Relaxed structures from a DFT study of these cases:
- C in place of one Al atom in the top plane of the Al/Co-terminated CoAl(110) surface
- C in place of one Al atom 2.1 Å below the Al/Co-terminated CoAl(110) surface
- C in place of one Al atom 4.1 Å below the Al/Co-terminated CoAl(110) surface

They can include metastable forms, forms that only their symmetry keeps from distorting, and reference structures, such as a clean host or a free molecule. Many lattices were held, and may come from another functional. Learned potentials proposed many of the starting structures, and made any amorphous part.

A slab (35 Al, 1 C and 36 Co atoms), relaxed in rev-vdW-DF2 with the first 24 atoms held:
72
Lattice="8.509 0 0 -2.8363 8.0223 0 0 0 23.5" pbc="T T F"
Al 0 0 5.5
Co 6.145 0.669 5.5
Al 3.782 1.337 5.5
Co 1.418 2.006 5.5
Al -0.945 2.674 5.5
Co 5.2 3.343 5.5
Al 2.836 4.011 5.5
Co 0.473 4.68 5.5
Al -1.891 5.348 5.5
Co 4.255 6.017 5.5
Al 1.891 6.685 5.5
Co -0.473 7.354 5.5
Co 4.255 0 7.506
Al 1.891 0.669 7.506
Co -0.473 1.337 7.506
Al 5.673 2.006 7.506
Co 3.309 2.674 7.506
Al 0.945 3.343 7.506
Co -1.418 4.011 7.506
Al 4.727 4.68 7.506
Co 2.364 5.348 7.506
Al 0 6.017 7.506
Co -2.364 6.685 7.506
Al 3.782 7.354 7.506
Co 6.146 0.667 9.515
Al 3.779 1.336 9.497
Co 1.413 2.007 9.512
Al 7.561 2.677 9.511
Co 5.2 3.344 9.513
Al 2.837 4.016 9.498
Co 0.471 4.68 9.515
Al 6.617 5.346 9.512
Co 4.259 6.019 9.514
Al 1.894 6.683 9.497
Co -0.475 7.349 9.51
Al 5.671 8.02 9.512
Al 1.872 0.659 11.506
Co 8.026 1.345 11.527
Al 5.672 2 11.51
Co 3.301 2.68 11.487
Al 0.948 3.352 11.522
Co 7.086 4.013 11.546
Al 4.73 4.677 11.531
Co 2.378 5.361 11.498
Al -0.004 6.011 11.524
Co 6.143 6.669 11.528
Al 3.782 7.364 11.541
Co 1.417 8.011 11.49
Al 3.694 1.296 13.411
Al 0 0.001 13.499
Co 1.421 2.012 13.52
Co 5.178 3.273 13.509
Al 2.839 4.021 13.519
Co 0.491 4.702 13.506
Co 4.276 6.012 13.528
Al 1.913 6.697 13.516
Co -0.483 7.324 13.516
Co 6.124 0.762 13.612
Al -0.895 2.714 13.558
Al 6.622 5.281 13.641
C 5.071 1.738 14.993
Co 4.307 0.084 15.408
Co 3.476 2.654 15.396
Co 2.324 5.348 15.446
Co -2.365 6.783 15.441
Co -0.362 1.286 15.451
Co 6.329 2.818 15.611
Al 0.973 3.325 15.623
Al -0.003 6.049 15.615
Al 1.952 0.697 15.697
Al 4.74 4.763 15.669
Al 3.784 7.351 15.68

A slab (35 Al, 1 C and 36 Co atoms), relaxed in rev-vdW-DF2 with the first 24 atoms held:
72
Lattice="8.509 0 0 -2.8363 8.0223 0 0 0 23.5" pbc="T T F"
Al 0 0 5.5
Co 6.145 0.669 5.5
Al 3.782 1.337 5.5
Co 1.418 2.006 5.5
Al -0.945 2.674 5.5
Co 5.2 3.343 5.5
Al 2.836 4.011 5.5
Co 0.473 4.68 5.5
Al -1.891 5.348 5.5
Co 4.255 6.017 5.5
Al 1.891 6.685 5.5
Co -0.473 7.354 5.5
Co 4.255 0 7.506
Al 1.891 0.669 7.506
Co -0.473 1.337 7.506
Al 5.673 2.006 7.506
Co 3.309 2.674 7.506
Al 0.945 3.343 7.506
Co -1.418 4.011 7.506
Al 4.727 4.68 7.506
Co 2.364 5.348 7.506
Al 0 6.017 7.506
Co -2.364 6.685 7.506
Al 3.782 7.354 7.506
Co 6.144 0.667 9.518
Al 3.781 1.336 9.509
Co 1.42 2.003 9.511
Al 7.562 2.674 9.497
Co 5.197 3.343 9.518
Al 2.836 4.012 9.508
Co 0.471 4.683 9.511
Al 6.612 5.352 9.498
Co 4.25 6.016 9.519
Al 1.89 6.685 9.509
Co -0.473 7.353 9.515
Al 5.67 8.016 9.499
Al 1.88 0.658 11.523
Co 8.033 1.326 11.49
Al 5.663 2.002 11.525
Co 3.308 2.671 11.526
Al 0.959 3.351 11.506
Co 7.079 4.019 11.487
Al 4.719 4.665 11.539
Co 2.361 5.351 11.524
Al -0.009 6.017 11.526
Co 6.128 6.678 11.513
Al 3.767 7.361 11.54
Co 1.415 8.02 11.524
Al -0.856 2.71 13.388
Al 3.722 1.308 13.526
Co 1.399 1.988 13.51
Al 2.815 3.997 13.55
Co 0.457 4.689 13.52
Al 6.59 5.334 13.527
Co 4.223 6.004 13.509
Co -0.51 7.337 13.513
Al 5.638 8.01 13.53
Co 6.088 0.753 13.622
Co 5.208 3.242 13.622
Al 1.866 6.69 13.552
C 6.272 2.226 14.907
Co 7.849 1.378 15.399
Co 3.228 2.62 15.448
Co 6.978 3.872 15.403
Co 6.09 6.654 15.448
Co 2.308 5.328 15.466
Co 1.326 8.017 15.454
Al 1.787 0.642 15.657
Al 0.904 3.318 15.675
Al 4.644 4.676 15.66
Al -0.053 6.001 15.662
Al 3.72 7.3 15.659

A slab (35 Al, 1 C and 36 Co atoms), relaxed in rev-vdW-DF2 with the first 24 atoms held:
72
Lattice="8.509 0 0 -2.8363 8.0223 0 0 0 23.5" pbc="T T F"
Al 0 0 5.5
Co 6.145 0.669 5.5
Al 3.782 1.337 5.5
Co 1.418 2.006 5.5
Al -0.945 2.674 5.5
Co 5.2 3.343 5.5
Al 2.836 4.011 5.5
Co 0.473 4.68 5.5
Al -1.891 5.348 5.5
Co 4.255 6.017 5.5
Al 1.891 6.685 5.5
Co -0.473 7.354 5.5
Co 4.255 0 7.506
Al 1.891 0.669 7.506
Co -0.473 1.337 7.506
Al 5.673 2.006 7.506
Co 3.309 2.674 7.506
Al 0.945 3.343 7.506
Co -1.418 4.011 7.506
Al 4.727 4.68 7.506
Co 2.364 5.348 7.506
Al 0 6.017 7.506
Co -2.364 6.685 7.506
Al 3.782 7.354 7.506
Al 0.004 0.004 9.5
Co 6.144 0.665 9.506
Al 3.781 1.341 9.51
Co 1.427 2.013 9.521
Al 7.559 2.673 9.502
Co 5.187 3.34 9.519
Al 2.834 4.018 9.527
Co 0.468 4.675 9.503
Al -1.892 5.349 9.499
Co 4.26 6.018 9.503
Al 1.899 6.664 9.512
Co -0.465 7.355 9.505
Al 1.897 0.662 11.514
Co -0.462 1.346 11.509
Al 5.678 1.994 11.515
Al 0.926 3.365 11.512
Co 7.062 4.008 11.501
Al 4.719 4.705 11.51
Al -0.001 6.007 11.505
Co -2.352 6.696 11.495
Al 3.791 7.352 11.506
Co 1.426 8.002 11.479
Co 3.299 2.705 11.606
Co 2.368 5.335 11.567
Al 0.036 0.016 13.513
Co 6.177 0.651 13.497
Al 3.849 1.152 13.48
Co 1.502 2.096 13.5
Al 7.547 2.673 13.517
C 3.162 3.093 13.519
Co 5.082 3.354 13.503
Co 0.441 4.682 13.48
Al 6.6 5.334 13.51
Co 4.273 6.042 13.48
Al 1.887 6.695 13.531
Co -0.48 7.321 13.502
Co 2.634 4.574 14.341
Co 3.361 2.529 15.329
Co -0.465 1.32 15.422
Co -1.395 4.007 15.426
Co 6.115 6.67 15.429
Co 4.247 0.017 15.455
Al 0.913 3.297 15.641
Al 4.777 4.661 15.647
Al 0.006 6.007 15.586
Al 3.767 7.33 15.587
Al 1.869 0.631 15.683
Al 5.715 1.994 15.681

A slab (35 Al, 1 C and 36 Co atoms), relaxed in rev-vdW-DF2 with the first 24 atoms held:
72
Lattice="8.509 0 0 -2.8363 8.0223 0 0 0 23.5" pbc="T T F"
Al 0 0 5.5
Co 6.145 0.669 5.5
Al 3.782 1.337 5.5
Co 1.418 2.006 5.5
Al -0.945 2.674 5.5
Co 5.2 3.343 5.5
Al 2.836 4.011 5.5
Co 0.473 4.68 5.5
Al -1.891 5.348 5.5
Co 4.255 6.017 5.5
Al 1.891 6.685 5.5
Co -0.473 7.354 5.5
Co 4.255 0 7.506
Al 1.891 0.669 7.506
Co -0.473 1.337 7.506
Al 5.673 2.006 7.506
Co 3.309 2.674 7.506
Al 0.945 3.343 7.506
Co -1.418 4.011 7.506
Al 4.727 4.68 7.506
Co 2.364 5.348 7.506
Al 0 6.017 7.506
Co -2.364 6.685 7.506
Al 3.782 7.354 7.506
Al 8.508 0 9.511
Co 6.144 0.669 9.515
Al 3.779 1.347 9.513
Co 1.412 2.002 9.5
Al 7.562 2.673 9.508
Co 5.206 3.346 9.509
Al 2.838 4.012 9.507
Co 0.467 4.679 9.499
Al 6.617 5.348 9.51
Co 4.262 6.017 9.509
Al 1.896 6.676 9.513
Co -0.471 7.354 9.51
Al 1.89 0.679 11.519
Co -0.471 1.343 11.525
Al 5.665 2.014 11.526
Co 3.306 2.683 11.503
Al 0.96 3.348 11.488
Co -1.41 4.014 11.516
Al 4.703 4.67 11.542
Co 2.37 5.341 11.503
Al 0.009 6.009 11.519
Co -2.357 6.683 11.513
Al 3.784 7.346 11.524
Co 1.415 8.021 11.493
Co 6.133 0.663 13.504
Al 3.778 1.331 13.481
Co 1.426 2.104 13.504
Co 5.161 3.351 13.505
Co 0.547 4.611 13.505
Al 6.612 5.335 13.535
Co 4.238 5.994 13.499
Al 1.887 6.688 13.482
Co -0.485 7.349 13.498
Al 5.657 8.013 13.531
Al 7.517 2.675 13.551
C 2.023 3.723 14.277
Co 3.202 2.771 15.27
Co 2.34 5.207 15.272
Co 6.135 6.681 15.449
Co 1.388 8.013 15.409
Co 7.982 1.299 15.455
Co 7.043 4.015 15.47
Al 1.861 0.678 15.639
Al 5.624 2.012 15.618
Al -0.013 5.997 15.645
Al 3.745 7.308 15.614
Al 4.712 4.686 15.653
Al 0.757 3.268 15.983

A slab (35 Al, 1 C and 36 Co atoms), relaxed in rev-vdW-DF2 with the first 24 atoms held:
72
Lattice="8.509 0 0 -2.8363 8.0223 0 0 0 23.5" pbc="T T F"
Al 0 0 5.5
Co 6.145 0.669 5.5
Al 3.782 1.337 5.5
Co 1.418 2.006 5.5
Al -0.945 2.674 5.5
Co 5.2 3.343 5.5
Al 2.836 4.011 5.5
Co 0.473 4.68 5.5
Al -1.891 5.348 5.5
Co 4.255 6.017 5.5
Al 1.891 6.685 5.5
Co -0.473 7.354 5.5
Co 4.255 0 7.506
Al 1.891 0.669 7.506
Co -0.473 1.337 7.506
Al 5.673 2.006 7.506
Co 3.309 2.674 7.506
Al 0.945 3.343 7.506
Co -1.418 4.011 7.506
Al 4.727 4.68 7.506
Co 2.364 5.348 7.506
Al 0 6.017 7.506
Co -2.364 6.685 7.506
Al 3.782 7.354 7.506
Co 6.14 0.662 9.525
Al 3.782 1.328 9.508
Co 1.425 2.008 9.498
Al -0.944 2.679 9.501
Co 5.193 3.343 9.511
Al 2.829 4.018 9.508
Co 0.47 4.685 9.505
Al -1.867 5.357 9.521
Co 4.243 6.014 9.517
Al 1.875 6.679 9.477
Co -0.471 7.348 9.505
Al -2.829 8.019 9.502
Al 1.894 0.677 11.483
Co -0.456 1.345 11.499
Al 5.695 2.016 11.521
Co 3.331 2.681 11.509
Al 0.954 3.338 11.483
Co -1.397 4.025 11.484
Al 4.741 4.692 11.52
Co 2.261 5.416 11.53
Co -2.336 6.684 11.49
Al 3.827 7.358 11.534
Co 1.383 7.905 11.529
C 0.714 6.27 12.215
Co 0.511 4.813 13.352
Co -0.361 7.273 13.35
Al 0.067 0.011 13.503
Co 6.219 0.715 13.509
Al 3.833 1.346 13.538
Co 1.472 2.024 13.479
Al -0.886 2.715 13.497
Co 5.24 3.353 13.5
Al 2.881 4.032 13.539
Al -1.86 5.348 13.482
Co 4.328 6.024 13.518
Al 2.093 6.761 13.711
Co -0.385 1.371 15.408
Co 3.382 2.698 15.448
Co -1.315 4.062 15.398
Co -2.253 6.704 15.399
Co 4.334 0.074 15.503
Co 2.469 5.341 15.501
Al 1.962 0.69 15.636
Al 1.019 3.369 15.636
Al 5.769 2.059 15.653
Al 4.826 4.698 15.656
Al 0.1 6.053 15.667
Al 3.897 7.388 15.698

A slab (35 Al, 1 C and 36 Co atoms), relaxed in rev-vdW-DF2 with the first 24 atoms held:
72
Lattice="8.509 0 0 -2.8363 8.0223 0 0 0 23.5" pbc="T T F"
Al 0 0 5.5
Co 6.145 0.669 5.5
Al 3.782 1.337 5.5
Co 1.418 2.006 5.5
Al -0.945 2.674 5.5
Co 5.2 3.343 5.5
Al 2.836 4.011 5.5
Co 0.473 4.68 5.5
Al -1.891 5.348 5.5
Co 4.255 6.017 5.5
Al 1.891 6.685 5.5
Co -0.473 7.354 5.5
Co 4.255 0 7.506
Al 1.891 0.669 7.506
Co -0.473 1.337 7.506
Al 5.673 2.006 7.506
Co 3.309 2.674 7.506
Al 0.945 3.343 7.506
Co -1.418 4.011 7.506
Al 4.727 4.68 7.506
Co 2.364 5.348 7.506
Al 0 6.017 7.506
Co -2.364 6.685 7.506
Al 3.782 7.354 7.506
Al 0 0.008 9.5
Co 6.134 0.664 9.52
Al 3.775 1.34 9.5
Co 1.41 2.022 9.49
Al 7.557 2.683 9.503
Co 5.187 3.338 9.506
Al 2.832 4.023 9.503
Co 0.473 4.686 9.504
Al 6.625 5.315 9.491
Co 4.28 6.023 9.51
Al 1.913 6.658 9.491
Co -0.449 7.291 9.647
Al 1.816 0.873 11.51
Co 8.006 1.349 11.498
Al 5.655 2.012 11.514
Co 3.313 2.7 11.501
Al 0.917 3.421 11.513
Co 7.087 4.016 11.5
Al 4.735 4.692 11.515
Co 2.371 5.355 11.498
Co -2.21 6.668 11.492
C -0.319 6.928 11.496
Al 3.791 7.344 11.511
Co 1.314 7.914 11.491
Co -0.442 7.268 13.303
Al 0.006 0.01 13.51
Co 6.137 0.663 13.471
Al 3.771 1.333 13.512
Co 1.41 2.031 13.513
Al 7.552 2.685 13.517
Co 5.182 3.335 13.497
Al 2.833 4.03 13.52
Co 0.468 4.693 13.48
Al 6.618 5.308 13.526
Co 4.282 6.026 13.487
Al 1.922 6.658 13.519
Co -0.467 1.341 15.422
Co 3.301 2.672 15.426
Co 7.08 4 15.449
Co 2.373 5.359 15.445
Co -2.35 6.688 15.404
Co 1.411 8.007 15.402
Al 1.896 0.66 15.623
Al 5.666 1.989 15.629
Al 0.939 3.367 15.621
Al 4.727 4.684 15.638
Al -0.001 6.007 15.621
Al 3.792 7.36 15.634
